Relaxed structures from a DFT study of an Al dangling bond (backed by three N) near the interface of Si3N4 on the polar faces of Al0.25Ga0.75N

They can include metastable forms and reference structures, such as a clean host or a free molecule. Learned potentials proposed many of the starting structures, and made any amorphous part.

A reaction's end (Al20Ga55H23N146Si50), relaxed in r2SCAN:
294
Lattice="11.4786 0 0 -0.4415 11.4701 0 -0.3003 -0.2072 23.7841" pbc="T T T"
H 7.271 10.323 0.017
N 10.195 1.201 0.476
N 0.04 6.631 0.539
N 9.172 4.407 0.68
N 6.989 1.982 0.778
N 3.831 2.716 0.833
N 0.748 3.522 0.838
N 6.088 5.028 0.764
N 2.125 8.9 0.832
N 10.561 9.683 0.814
N 4.303 11.082 0.777
N 1.635 0.418 0.94
N 3.101 5.807 0.94
N 8.302 7.372 0.915
N 5.242 8.044 0.903
N 7.467 10.425 1.002
Ga 8.74 2.499 1.24
Ga 10.138 7.859 1.325
Al 9.249 10.97 1.309
Ga 6.535 0.28 1.421
Ga 3.358 0.895 1.434
Al 0.404 1.68 1.352
Ga 5.688 3.19 1.393
Ga 10.949 4.873 1.397
Ga 7.833 5.573 1.44
Al 4.763 6.271 1.443
Ga 1.791 7.051 1.367
Al 0.839 10.189 1.406
Ga 2.578 4.1 1.452
Ga 6.985 8.635 1.536
Ga 3.901 9.332 1.489
N 8.79 2.516 3.248
N 9.228 10.94 3.227
N 0.358 1.757 3.267
N 10.964 4.848 3.308
N 10.102 7.845 3.285
N 0.861 10.078 3.317
N 6.527 0.209 3.368
N 3.491 0.956 3.379
N 5.663 3.323 3.351
N 2.576 4.059 3.399
N 7.824 5.549 3.363
N 4.825 6.332 3.365
N 1.737 7.115 3.363
N 6.948 8.616 3.444
N 3.897 9.322 3.414
Ga 1.684 0.447 3.914
Ga 10.098 1.244 3.937
Ga 6.998 2.016 3.928
Ga 9.201 4.288 3.945
Al 3.043 5.833 3.916
Ga 10.547 9.652 3.923
Ga 3.904 2.756 3.981
Ga 0.805 3.52 3.96
Al 6.087 5.059 3.968
Ga -0.031 6.612 3.982
Ga 8.332 7.345 3.969
Al 5.217 8.081 4.008
Al 2.138 8.858 3.989
Ga 7.456 10.437 3.963
Ga 4.344 11.146 4.029
N 3.002 5.85 5.841
N 1.695 0.463 5.887
N 10.099 1.231 5.89
N 6.99 1.96 5.899
N 3.899 2.752 5.922
N 0.777 3.548 5.915
N 9.252 4.302 5.894
N 6.107 5.045 5.854
N -0.028 6.563 5.931
N 8.336 7.361 5.904
N 5.193 8.133 5.887
N 2.167 8.855 5.891
N 10.537 9.655 5.875
N 7.424 10.458 5.916
N 4.371 11.132 5.98
Al 6.549 0.216 6.527
Ga 8.764 2.502 6.51
Ga 5.672 3.262 6.53
Ga 2.576 4.057 6.51
Al 10.982 4.808 6.509
Ga 7.874 5.559 6.492
Ga 4.777 6.324 6.513
Al 1.723 7.099 6.485
Ga 10.114 7.874 6.521
Ga 6.979 8.646 6.499
Al 3.895 9.368 6.519
Ga 0.834 10.148 6.542
Ga 9.212 10.92 6.537
Ga 3.456 0.967 6.557
Ga 0.387 1.741 6.551
N 6.539 0.219 8.431
N 10.988 4.801 8.402
N 7.829 5.554 8.428
N 1.73 7.1 8.375
N 6.949 8.628 8.443
N 3.926 9.332 8.409
N 3.426 1.006 8.52
N 0.422 1.708 8.525
N 8.762 2.504 8.454
N 5.636 3.286 8.489
N 2.624 4.016 8.467
N 4.833 6.32 8.472
N 10.106 7.909 8.459
N 0.851 10.194 8.514
N 9.214 10.919 8.489
Ga 9.202 4.315 9.027
Al 6.111 5.035 9.048
Ga -0.036 6.608 9.019
Ga 8.317 7.36 9.01
Al 5.226 8.095 9.027
Ga 10.093 1.239 9.107
Ga 6.984 2 9.091
Al 3.902 2.762 9.097
Ga 0.849 3.541 9.097
Ga 3.027 5.821 9.085
Ga 2.158 8.86 9.108
Ga 7.429 10.41 9.079
Ga 4.312 11.137 9.063
Al 1.723 0.456 9.16
Ga 10.561 9.687 9.172
N 6.132 5.004 10.942
N -0.013 6.649 10.943
N 8.344 7.38 10.919
N 5.215 8.093 10.915
N 3.904 2.771 10.998
N 9.198 4.313 10.951
N 2.973 5.852 11.033
N 7.43 10.414 11.042
N 4.263 11.053 11.004
N 1.688 0.464 11.088
N 10.086 1.302 11.063
N 7.044 1.982 11.064
N 0.834 3.542 11.074
N 2.186 8.809 11.078
N 10.559 9.739 11.17
Ga 10.97 4.878 11.519
Ga 6.465 0.171 11.593
Al 0.381 1.772 11.585
Al 8.79 2.58 11.585
Ga 5.672 3.233 11.63
Ga 7.864 5.622 11.584
Ga 4.79 6.278 11.556
Ga 10.1 7.899 11.593
Ga 6.987 8.598 11.563
Al 3.932 9.271 11.61
Ga 3.478 0.976 11.706
Al 1.673 7.074 11.676
Ga 9.139 11.02 11.731
Ga 2.608 4.071 11.776
Ga 0.945 10.117 11.856
H 0.358 1.814 13.17
H 0.069 0.264 13.254
H 3.725 1.134 13.289
H -0.57 11 13.258
N 6.072 0.011 13.421
N 8.931 2.943 13.393
N 10.793 5.199 13.45
N 8.079 5.775 13.5
N 5.007 6.11 13.454
N 1.398 7.144 13.549
N 9.997 7.824 13.491
N 6.981 8.283 13.45
N 4.061 8.689 13.559
N 5.563 3.146 13.72
N 2.942 4.28 13.656
N 8.985 -0.001 13.817
N 1.579 9.816 13.836
H 6.535 3.391 13.945
H -0.015 4.537 13.874
Si 9.146 4.565 13.938
Si 8.399 7.421 14.008
Si 5.491 7.617 14.045
H 4.259 9.624 13.956
Si -0.212 6.842 14.117
Si 4.547 4.658 14.209
H 0.439 2.69 14.291
Si 2.387 8.335 14.324
Si 5.573 1.345 14.444
H 9.263 10.961 14.376
Si 6.928 11.191 14.492
Si 8.812 1.724 14.579
N 0.544 3.403 15.028
Si 2.166 3.906 15.125
Si 0.887 10.584 15.131
N 7.229 1.393 15.151
N 1.498 0.796 15.373
N 9.197 4.319 15.607
N 10.659 10.623 15.58
N 3.358 2.733 15.704
N 8.467 7.867 15.716
N 4.636 0.456 15.772
N 10.085 1.83 15.77
N 5.69 7.651 15.758
N 6.571 10.177 15.791
N 4.7 4.831 15.943
N -0.386 6.794 15.872
Si 10.608 3.454 16.038
N 2.808 8.041 16.015
Si 3 1.173 16.14
Si -0.121 0.793 16.155
H 9.035 5.112 16.212
N 1.948 5.259 16.254
Si 7.033 8.592 16.297
Si 4.528 3.338 16.837
Si 9.805 7.59 16.756
Si 4.373 7.923 16.753
N 1.291 10.027 16.775
Si 5.255 10.863 16.783
H 6.413 2.061 16.923
Si 0.495 5.75 17.01
Si 3.441 5.393 17.058
Si -0.359 10.195 17.19
N 4.245 9.568 17.398
N 11.063 4.208 17.478
Si 2.512 9.157 17.465
N 5.687 2.362 17.581
H 6.807 6.045 17.694
N 2.579 1.353 17.789
N 10.305 8.908 17.819
N -0.147 0.318 17.886
N 9.394 6.436 17.946
N 6.848 0.12 18.035
N 4.058 6.697 17.958
N 7.082 8.767 18.012
N 3.487 4.001 18.055
H 2.028 0.615 18.201
N 0.603 6.741 18.45
H 8.73 2.138 18.53
Si 7.924 5.991 18.651
Si 7.367 10.359 18.74
Si 2.66 2.732 18.793
Si 10.055 3.884 18.916
Si 5.91 1.276 19.01
N 9.634 2.204 18.992
N 8.349 4.427 19.199
Si 10.562 6.51 19.23
N 2.105 8.843 19.201
Si 10.352 0.683 19.293
N 8.971 10.668 19.374
Si 10.103 9.291 19.516
Si 6.497 8.124 19.576
Si 4.271 6.276 19.681
N 4.972 -0.064 19.813
N 1.287 3.025 19.826
Si 1.602 7.263 19.802
N 10.922 4.977 19.941
N 3.8 2.303 19.983
N 5.421 4.902 20.021
N 2.562 5.856 20.134
N 7.493 6.86 20.105
N 4.889 7.922 20.132
N 6.392 2.477 20.231
N 9.897 7.764 20.185
N 6.633 9.753 20.177
Si 7.104 4.044 20.296
N 2.135 0.316 20.369
Si 1.713 10.06 20.444
Si 1.119 4.651 20.473
N -0.033 9.884 20.469
Si 4.887 3.37 20.611
Si 3.768 0.742 20.653
Si 4.777 9.736 20.661
Si 1.121 1.594 20.912
N 10.982 0.932 21.008
H -0.39 10.701 20.982
Si 8.688 7.369 21.329
N 0.704 7.366 21.423
H 0.165 8.231 21.383
N 3.134 9.876 21.538
Si 7.256 10.093 21.775
N 8.363 0.282 22.019
N 7.344 4.32 22.035
N 0.771 4.827 22.187
N 9.541 6.027 22.223
N 8.2 8.745 22.18
N 4.068 0.943 22.332
N 4.503 3.649 22.268
N 5.527 10.149 22.265
H 7.559 0.826 22.357
Si 9.802 1.256 22.379
N 1.663 2.295 22.398
N 10.103 3.035 22.381
H 5.47 6.143 22.392
Si -0.167 6.24 22.503
Si 8.953 4.403 22.69
Si 5.761 4.752 22.795
Si 4.046 10.829 22.812
Si 3.419 2.414 22.897
Si 0.366 3.349 22.899
H 1.901 8.674 23.595
H 10.208 9.453 23.573
H 7.944 7.325 23.688
H 4.972 7.897 23.666

A reaction's end (Al20Ga55H23N146Si50), relaxed in r2SCAN:
294
Lattice="11.4786 0 0 -0.4415 11.4701 0 -0.3003 -0.2072 23.7841" pbc="T T T"
H 7.273 10.323 0.018
N 10.195 1.201 0.476
N 0.04 6.631 0.539
N 9.172 4.407 0.681
N 6.989 1.981 0.778
N 3.83 2.716 0.834
N 0.748 3.522 0.839
N 6.088 5.027 0.764
N 2.124 8.9 0.833
N 10.561 9.682 0.814
N 4.303 11.081 0.777
N 1.634 0.418 0.941
N 3.1 5.806 0.94
N 8.301 7.371 0.915
N 5.242 8.044 0.903
N 7.467 10.425 1.003
Ga 8.739 2.498 1.241
Ga 10.138 7.859 1.325
Al 9.249 10.969 1.31
Ga 6.535 0.28 1.421
Ga 3.358 0.895 1.434
Al 0.403 1.679 1.352
Ga 5.687 3.189 1.393
Ga 10.949 4.873 1.397
Ga 7.833 5.573 1.441
Al 4.763 6.271 1.443
Ga 1.791 7.051 1.367
Al 0.839 10.189 1.406
Ga 2.578 4.099 1.452
Ga 6.985 8.634 1.536
Ga 3.9 9.331 1.49
N 8.789 2.516 3.248
N 9.227 10.939 3.227
N 0.358 1.756 3.267
N 10.964 4.847 3.308
N 10.102 7.844 3.285
N 0.861 10.077 3.317
N 6.527 0.208 3.368
N 3.49 0.956 3.379
N 5.663 3.323 3.351
N 2.576 4.058 3.4
N 7.824 5.548 3.363
N 4.825 6.331 3.365
N 1.736 7.115 3.363
N 6.947 8.615 3.444
N 3.897 9.322 3.414
Ga 1.684 0.447 3.914
Ga 10.097 1.243 3.937
Ga 6.997 2.015 3.928
Ga 9.2 4.287 3.945
Al 3.043 5.832 3.916
Ga 10.547 9.651 3.924
Ga 3.904 2.755 3.981
Ga 0.805 3.52 3.96
Al 6.087 5.058 3.969
Ga -0.032 6.612 3.982
Ga 8.331 7.344 3.969
Al 5.216 8.08 4.008
Al 2.137 8.858 3.989
Ga 7.455 10.436 3.963
Ga 4.344 11.145 4.029
N 3.001 5.849 5.841
N 1.695 0.463 5.887
N 10.098 1.23 5.89
N 6.99 1.96 5.899
N 3.899 2.752 5.922
N 0.777 3.547 5.915
N 9.252 4.301 5.894
N 6.107 5.045 5.854
N -0.028 6.562 5.931
N 8.335 7.361 5.905
N 5.193 8.132 5.887
N 2.166 8.855 5.891
N 10.537 9.654 5.875
N 7.423 10.458 5.916
N 4.37 11.131 5.98
Al 6.548 0.215 6.527
Ga 8.763 2.501 6.51
Ga 5.671 3.261 6.53
Ga 2.575 4.056 6.51
Al 10.981 4.807 6.51
Ga 7.874 5.559 6.492
Ga 4.776 6.323 6.513
Al 1.723 7.098 6.485
Ga 10.113 7.873 6.521
Ga 6.978 8.645 6.499
Al 3.895 9.368 6.519
Ga 0.834 10.147 6.542
Ga 9.212 10.919 6.537
Ga 3.455 0.966 6.557
Ga 0.386 1.74 6.552
N 6.538 0.218 8.431
N 10.988 4.8 8.402
N 7.829 5.554 8.428
N 1.729 7.099 8.375
N 6.948 8.627 8.443
N 3.925 9.332 8.409
N 3.425 1.005 8.52
N 0.422 1.707 8.525
N 8.762 2.503 8.454
N 5.635 3.286 8.489
N 2.623 4.015 8.467
N 4.833 6.319 8.472
N 10.106 7.908 8.459
N 0.85 10.194 8.514
N 9.214 10.918 8.489
Ga 9.202 4.314 9.027
Al 6.11 5.035 9.048
Ga -0.037 6.607 9.019
Ga 8.316 7.36 9.01
Al 5.225 8.094 9.027
Ga 10.092 1.238 9.107
Ga 6.983 1.999 9.091
Al 3.901 2.761 9.097
Ga 0.849 3.54 9.097
Ga 3.026 5.82 9.085
Ga 2.157 8.86 9.108
Ga 7.429 10.41 9.079
Ga 4.311 11.137 9.063
Al 1.722 0.455 9.16
Ga 10.561 9.686 9.172
N 6.132 5.003 10.942
N -0.013 6.648 10.943
N 8.343 7.379 10.919
N 5.215 8.092 10.915
N 3.903 2.77 10.998
N 9.198 4.312 10.951
N 2.973 5.851 11.033
N 7.43 10.414 11.042
N 4.263 11.053 11.004
N 1.686 0.463 11.088
N 10.086 1.301 11.063
N 7.043 1.982 11.063
N 0.833 3.541 11.075
N 2.185 8.808 11.078
N 10.559 9.738 11.17
Ga 10.969 4.877 11.519
Ga 6.464 0.17 11.593
Al 0.38 1.771 11.585
Al 8.79 2.58 11.585
Ga 5.671 3.232 11.629
Ga 7.863 5.621 11.584
Ga 4.789 6.277 11.555
Ga 10.099 7.898 11.593
Ga 6.987 8.597 11.563
Al 3.932 9.27 11.61
Ga 3.476 0.974 11.707
Al 1.673 7.073 11.676
Ga 9.138 11.019 11.731
Ga 2.608 4.07 11.776
Ga 0.945 10.116 11.855
H 0.356 1.811 13.17
H 0.065 0.261 13.253
H 3.719 1.132 13.288
H -0.57 10.996 13.257
N 6.072 0.013 13.421
N 8.93 2.943 13.393
N 10.793 5.199 13.45
N 8.079 5.775 13.5
N 5.007 6.109 13.454
N 1.398 7.144 13.549
N 9.997 7.823 13.491
N 6.981 8.283 13.45
N 4.061 8.689 13.559
N 5.563 3.145 13.721
N 2.942 4.28 13.657
N 8.985 -0.001 13.817
N 1.579 9.816 13.836
H 6.535 3.391 13.944
H -0.016 4.536 13.873
Si 9.146 4.564 13.938
Si 8.399 7.421 14.008
Si 5.491 7.617 14.045
H 4.259 9.624 13.955
Si -0.212 6.841 14.117
Si 4.547 4.658 14.209
H 0.439 2.689 14.291
Si 2.387 8.335 14.324
Si 5.575 1.346 14.446
H 9.263 10.961 14.376
Si 6.928 11.191 14.492
Si 8.813 1.723 14.579
N 0.544 3.404 15.028
Si 2.166 3.906 15.125
Si 0.887 10.583 15.131
N 7.23 1.393 15.153
N 1.498 0.796 15.374
N 9.197 4.318 15.606
N 10.659 10.623 15.58
N 3.358 2.733 15.704
N 8.467 7.867 15.716
N 4.637 0.457 15.773
N 10.085 1.83 15.77
N 5.69 7.651 15.758
N 6.571 10.177 15.791
N 4.7 4.83 15.943
N -0.386 6.794 15.872
Si 10.609 3.454 16.038
N 2.808 8.04 16.015
Si 3 1.173 16.14
Si -0.121 0.792 16.155
H 9.035 5.111 16.213
N 1.948 5.258 16.254
Si 7.033 8.591 16.298
Si 4.528 3.338 16.837
Si 9.805 7.59 16.756
Si 4.373 7.923 16.753
N 1.291 10.027 16.775
Si 5.255 10.862 16.784
H 6.413 2.061 16.924
Si 0.495 5.75 17.01
Si 3.441 5.393 17.058
Si -0.359 10.195 17.19
N 4.245 9.568 17.398
N 11.063 4.208 17.479
Si 2.512 9.157 17.465
N 5.687 2.362 17.582
H 6.807 6.044 17.694
N 2.579 1.353 17.79
N 10.305 8.908 17.818
N -0.147 0.318 17.886
N 9.394 6.435 17.946
N 6.848 0.119 18.035
N 4.058 6.697 17.958
N 7.082 8.766 18.012
N 3.487 4.001 18.055
H 2.028 0.615 18.201
N 0.603 6.741 18.45
H 8.73 2.138 18.53
Si 7.924 5.991 18.651
Si 7.366 10.359 18.741
Si 2.661 2.732 18.794
Si 10.055 3.884 18.916
Si 5.91 1.276 19.011
N 9.634 2.204 18.993
N 8.349 4.427 19.199
Si 10.563 6.51 19.231
N 2.105 8.843 19.202
Si 10.353 0.683 19.293
N 8.971 10.668 19.374
Si 10.103 9.291 19.515
Si 6.497 8.124 19.576
Si 4.271 6.276 19.681
N 4.972 -0.064 19.813
N 1.287 3.024 19.826
Si 1.602 7.263 19.802
N 10.922 4.976 19.941
N 3.8 2.303 19.983
N 5.421 4.902 20.022
N 2.562 5.855 20.135
N 7.493 6.86 20.105
N 4.889 7.922 20.132
N 6.392 2.476 20.232
N 9.897 7.764 20.185
N 6.633 9.752 20.178
Si 7.104 4.044 20.296
N 2.135 0.315 20.369
Si 1.713 10.059 20.445
Si 1.119 4.651 20.473
N -0.033 9.884 20.468
Si 4.887 3.37 20.612
Si 3.768 0.742 20.653
Si 4.777 9.735 20.662
Si 1.121 1.594 20.913
N 10.982 0.932 21.009
H -0.39 10.701 20.981
Si 8.688 7.369 21.33
N 0.704 7.366 21.423
H 0.164 8.231 21.383
N 3.134 9.876 21.538
Si 7.256 10.093 21.776
N 8.362 0.282 22.02
N 7.344 4.319 22.036
N 0.771 4.827 22.188
N 9.541 6.027 22.223
N 8.201 8.745 22.18
N 4.068 0.942 22.332
N 4.503 3.648 22.269
N 5.527 10.148 22.266
H 7.558 0.826 22.357
Si 9.802 1.256 22.379
N 1.663 2.295 22.398
N 10.103 3.035 22.381
H 5.469 6.142 22.393
Si -0.167 6.24 22.504
Si 8.953 4.403 22.69
Si 5.761 4.751 22.795
Si 4.047 10.829 22.812
Si 3.419 2.414 22.898
Si 0.366 3.348 22.899
H 1.901 8.673 23.595
H 10.208 9.452 23.574
H 7.943 7.324 23.688
H 4.971 7.897 23.666

A reaction's end (Al20Ga55H23N146Si50), relaxed in r2SCAN:
294
Lattice="11.4786 0 0 -0.4415 11.4701 0 -0.3003 -0.2072 23.7841" pbc="T T T"
H 7.25 10.338 0.018
N 10.194 1.196 0.478
N 0.041 6.624 0.536
N 9.172 4.4 0.679
N 6.987 1.98 0.777
N 3.829 2.712 0.829
N 0.747 3.515 0.836
N 6.086 5.024 0.756
N 2.12 8.899 0.829
N 10.558 9.68 0.812
N 4.3 11.08 0.778
N 1.63 0.417 0.943
N 3.098 5.804 0.936
N 8.299 7.368 0.909
N 5.239 8.042 0.895
N 7.462 10.425 1.001
Ga 8.737 2.495 1.239
Ga 10.136 7.854 1.316
Al 9.244 10.967 1.306
Ga 6.53 0.281 1.421
Ga 3.354 0.894 1.432
Al 0.399 1.677 1.355
Ga 5.685 3.189 1.387
Ga 2.575 4.096 1.445
Ga 10.949 4.869 1.393
Ga 7.831 5.57 1.433
Al 4.762 6.269 1.435
Ga 1.789 7.049 1.361
Al 0.835 10.188 1.403
Ga 6.982 8.633 1.527
Ga 3.898 9.329 1.483
N 8.784 2.519 3.248
N 9.222 10.944 3.225
N 0.352 1.76 3.271
N 5.657 3.328 3.345
N 10.961 4.849 3.306
N 10.099 7.845 3.276
N 0.856 10.081 3.316
N 6.521 0.214 3.365
N 3.484 0.96 3.379
N 2.57 4.061 3.395
N 7.82 5.552 3.357
N 4.821 6.335 3.358
N 1.732 7.117 3.357
N 6.943 8.62 3.436
N 3.893 9.326 3.407
Ga 1.678 0.451 3.913
Ga 10.09 1.248 3.937
Ga 6.99 2.022 3.923
Ga 9.196 4.292 3.94
Al 3.038 5.836 3.908
Ga 10.54 9.652 3.913
Ga 3.9 2.761 3.975
Ga 0.801 3.524 3.959
Al 6.082 5.064 3.963
Ga -0.036 6.616 3.977
Ga 8.327 7.349 3.96
Al 5.212 8.086 3.999
Al 2.135 8.86 3.981
Ga 7.447 10.44 3.957
Ga 4.339 11.149 4.023
N 6.101 5.057 5.848
N 2.993 5.856 5.833
N 1.685 0.473 5.893
N 10.088 1.24 5.896
N 6.979 1.972 5.892
N 3.894 2.764 5.915
N 0.771 3.556 5.92
N 9.247 4.31 5.89
N -0.035 6.57 5.928
N 8.331 7.374 5.895
N 5.186 8.147 5.876
N 2.164 8.86 5.88
N 10.527 9.659 5.863
N 7.414 10.469 5.91
N 4.364 11.143 5.972
Al 6.54 0.229 6.524
Ga 3.456 0.98 6.547
Ga 0.375 1.753 6.548
Ga 8.745 2.515 6.504
Ga 5.665 3.275 6.532
Ga 2.575 4.066 6.508
Al 10.974 4.819 6.507
Ga 7.87 5.574 6.482
Ga 4.768 6.341 6.501
Al 1.718 7.106 6.48
Ga 10.106 7.882 6.519
Ga 6.97 8.655 6.491
Al 3.889 9.382 6.514
Ga 0.825 10.143 6.521
Ga 9.203 10.921 6.524
N 6.53 0.241 8.427
N 10.981 4.815 8.405
N 7.83 5.577 8.412
N 1.722 7.11 8.369
N 6.94 8.643 8.433
N 3.916 9.358 8.403
N 3.42 1.024 8.506
N 8.732 2.523 8.45
N 5.625 3.312 8.486
N 2.621 4.026 8.47
N 4.818 6.353 8.451
N 10.1 7.924 8.46
N 0.838 10.182 8.484
N 9.204 10.92 8.476
N 0.399 1.725 8.556
Ga 9.187 4.332 9.024
Al 6.101 5.076 9.027
Ga -0.041 6.627 9.021
Ga 8.308 7.38 9.011
Al 5.216 8.123 9.027
Al 1.722 0.436 9.091
Ga 10.036 1.241 9.065
Ga 6.953 2.021 9.12
Al 3.904 2.776 9.117
Ga 0.851 3.576 9.083
Ga 3.027 5.838 9.082
Ga 2.157 8.868 9.105
Ga 7.412 10.424 9.072
Ga 4.307 11.161 9.068
Ga 10.555 9.699 9.174
N 9.188 4.326 10.948
N 6.125 5.098 10.887
N -0.014 6.656 10.944
N 8.344 7.413 10.92
N 5.207 8.157 10.91
N 1.625 0.428 10.989
N 10.05 1.302 11.044
N 3.912 2.776 11.015
N 2.966 5.858 11.018
N 7.424 10.439 11.021
N 4.244 11.105 11.006
N 7.019 2.006 11.091
N 0.823 3.519 11.116
N 2.184 8.825 11.076
Al 0.357 1.729 11.241
N 10.551 9.755 11.193
Ga 10.958 4.888 11.522
Ga 6.451 0.185 11.626
Al 8.762 2.596 11.585
Ga 7.846 5.651 11.563
Ga 4.783 6.342 11.555
Ga 10.096 7.905 11.609
Ga 6.982 8.631 11.568
Al 3.93 9.329 11.626
Ga 3.41 0.989 11.686
Ga 5.681 3.338 11.697
Al 1.681 7.08 11.677
Ga 9.12 11.006 11.738
Ga 2.64 4.078 11.795
Ga 0.93 10.105 11.852
H -0.136 1.364 13.149
H 3.081 0.913 13.196
H 0.59 1.184 13.309
N 9.02 2.915 13.385
N 10.808 5.202 13.448
N 5.706 11.163 13.428
N 5.779 3.745 13.544
N 8.094 5.776 13.482
N 4.851 6.345 13.451
N 1.404 7.154 13.546
N 10.001 7.821 13.505
N 7.011 8.341 13.47
N 4.029 8.829 13.58
N 2.971 4.314 13.656
H 6.646 4.268 13.672
N 9.085 -0.054 13.781
H 4.716 1.858 13.767
N 1.513 9.817 13.822
H 0.003 4.536 13.862
Si 9.165 4.555 13.925
H 4.183 9.78 13.946
Si 8.401 7.418 14.015
Si -0.2 6.843 14.12
Si 5.462 7.768 14.052
Si 4.59 4.811 14.152
Si 2.386 8.355 14.317
H 9.395 10.94 14.335
H 0.486 2.622 14.366
Si 5.577 0.977 14.487
Si 8.802 1.685 14.55
Si 7.039 11.015 14.468
N 0.574 3.391 15.009
N 7.238 1.261 15.061
Si 2.221 3.891 15.114
Si 0.879 10.576 15.139
N 1.493 0.791 15.376
N 9.209 4.311 15.592
N 10.658 10.617 15.576
N 10.09 1.814 15.748
N 3.378 2.688 15.693
N 8.474 7.817 15.732
N 4.63 0.283 15.843
N 5.689 7.662 15.762
N 4.675 4.854 15.92
N -0.371 6.776 15.875
N 6.654 10.134 15.862
Si 10.616 3.439 16.02
N 2.812 8.051 16.012
Si -0.129 0.78 16.178
Si 3.025 1.134 16.152
H 9.046 5.101 16.201
N 1.951 5.23 16.259
Si 7.054 8.538 16.342
Si 4.562 3.331 16.774
Si 9.82 7.56 16.763
Si 4.371 7.887 16.767
N 1.299 10.022 16.779
Si 5.282 10.773 16.846
H 6.414 1.996 16.881
Si 0.505 5.726 17.011
Si 3.446 5.364 17.06
Si -0.356 10.175 17.19
N 5.7 2.323 17.537
N 11.067 4.181 17.468
Si 2.522 9.141 17.472
N 4.271 9.495 17.473
H 6.814 6.029 17.704
N 2.584 1.319 17.791
N 10.312 8.888 17.82
N -0.152 0.295 17.892
N 3.523 3.963 18.034
N 9.405 6.41 17.953
N 4.046 6.67 17.968
N 6.861 0.085 18.06
N 7.104 8.719 18.051
H 2.041 0.583 18.215
H 8.725 2.115 18.539
N 0.609 6.717 18.452
Si 7.933 5.972 18.658
Si 2.683 2.71 18.776
Si 7.38 10.324 18.761
Si 10.058 3.86 18.908
Si 5.91 1.261 18.997
N 9.634 2.18 18.99
N 8.355 4.405 19.196
Si 10.572 6.483 19.237
N 2.098 8.824 19.207
Si 10.351 0.662 19.303
N 8.981 10.641 19.389
Si 10.114 9.268 19.522
Si 6.501 8.089 19.606
Si 4.272 6.253 19.684
N 4.976 -0.086 19.814
N 1.307 3.005 19.816
Si 1.607 7.24 19.802
N 10.93 4.946 19.937
N 3.814 2.277 19.973
N 5.427 4.884 20.021
N 2.564 5.828 20.135
N 7.502 6.826 20.124
N 6.397 2.46 20.217
N 9.905 7.741 20.187
N 4.893 7.891 20.154
N 6.636 9.724 20.195
Si 7.109 4.026 20.292
N 2.139 0.295 20.371
Si 1.129 4.627 20.468
N -0.029 9.865 20.482
Si 1.717 10.04 20.451
Si 4.893 3.35 20.603
Si 3.773 0.722 20.65
Si 4.781 9.716 20.666
Si 1.129 1.579 20.906
N 10.987 0.919 21.009
H -0.387 10.683 20.991
Si 8.698 7.346 21.336
N 0.711 7.346 21.423
H 0.175 8.213 21.385
N 3.138 9.859 21.544
Si 7.262 10.071 21.787
N 8.369 0.263 22.022
N 7.347 4.299 22.033
N 0.776 4.809 22.184
N 9.55 6.006 22.223
N 8.21 8.723 22.188
N 4.07 0.93 22.33
N 4.505 3.633 22.26
N 5.53 10.133 22.275
H 7.563 0.809 22.35
Si 9.805 1.243 22.38
N 1.665 2.28 22.395
N 10.104 3.02 22.381
H 5.473 6.13 22.382
Si -0.159 6.222 22.501
Si 8.955 4.386 22.688
Si 5.762 4.74 22.784
Si 4.049 10.819 22.813
Si 3.42 2.402 22.892
Si 0.367 3.333 22.896
H 1.896 8.673 23.591
H 10.205 9.451 23.571
H 7.94 7.328 23.683
H 4.969 7.897 23.658
